Relaxed structures: P4/nmm NdOBr(001) on Fd-3m Ge(100)

1 cell of NdOBr(001) on 1 of Ge(100), with [010] along [011]; the film is strained by −1.1% and −1.1% in the plane and +2.3% along its normal. The learned potential PET-MAD placed the film on the substrate, for up to three pairs of terminations. DFT then relaxed up to 6 Å on each side of the interface, with the rest of the substrate held and the rest of the film rigid, and the same atoms of each slab alone.

The interface (6 Br, 16 Ge, 2 H, 6 Nd and 6 O atoms), relaxed in r2SCAN+rVV10:
36
Lattice="4.0008 0 0 0 4.0008 0 0 0 60.48" pbc="T T F"
H 1.194 2.016 7.444
H 2.812 2.007 7.449
Ge 0.005 2.009 8.388
Ge 0.003 0.008 9.766
Ge 2.004 0.005 11.175
Ge 2.001 2.005 12.596
Ge 0 2 14.013
Ge 0 0 15.427
Ge 2 0 16.841
Ge 2 2 18.256
Ge 0 2 19.671
Ge 0 0 21.085
Ge 2 0 22.5
Ge 2 2 23.914
Ge 3.991 1.999 25.342
Ge 3.931 4 26.77
Ge 1.919 3.997 28.194
Ge 2.238 1.997 29.586
Br 0.255 3.995 31.838
Nd 2.216 1.994 33.396
O 0.212 1.994 34.594
O 2.214 3.995 34.593
Nd 0.21 3.995 35.795
Br 2.205 1.994 37.336
Br 0.204 3.995 39.52
Nd 2.204 1.994 41.063
O 0.204 1.995 42.264
O 2.205 3.994 42.265
Nd 0.204 3.995 43.466
Br 2.205 1.994 45.007
Br 0.204 3.995 47.192
Nd 2.203 1.995 48.751
O 0.209 1.998 50.01
O 2.208 3.998 50.012
Nd 0.203 3.997 51.268
Br 2.202 1.999 52.912

The strained slab of P4/nmm NdOBr(001) alone (6 Br, 6 Nd and 6 O atoms), relaxed in r2SCAN+rVV10:
18
Lattice="4.0008 0 0 0 4.0008 0 0 0 34.56" pbc="T T F"
Br 0.098 3.994 6.777
Nd 2.099 1.993 8.402
O 0.098 1.993 9.599
O 2.099 3.993 9.599
Nd 0.098 3.993 10.8
Br 2.098 1.992 12.353
Br 0.098 3.993 14.537
Nd 2.098 1.992 16.079
O 0.098 1.993 17.28
O 2.098 3.992 17.281
Nd 0.098 3.993 18.482
Br 2.098 1.992 20.024
Br 0.098 3.993 22.208
Nd 2.096 1.993 23.768
O 0.103 1.996 25.027
O 2.101 3.996 25.029
Nd 0.097 3.995 26.285
Br 2.096 1.997 27.928
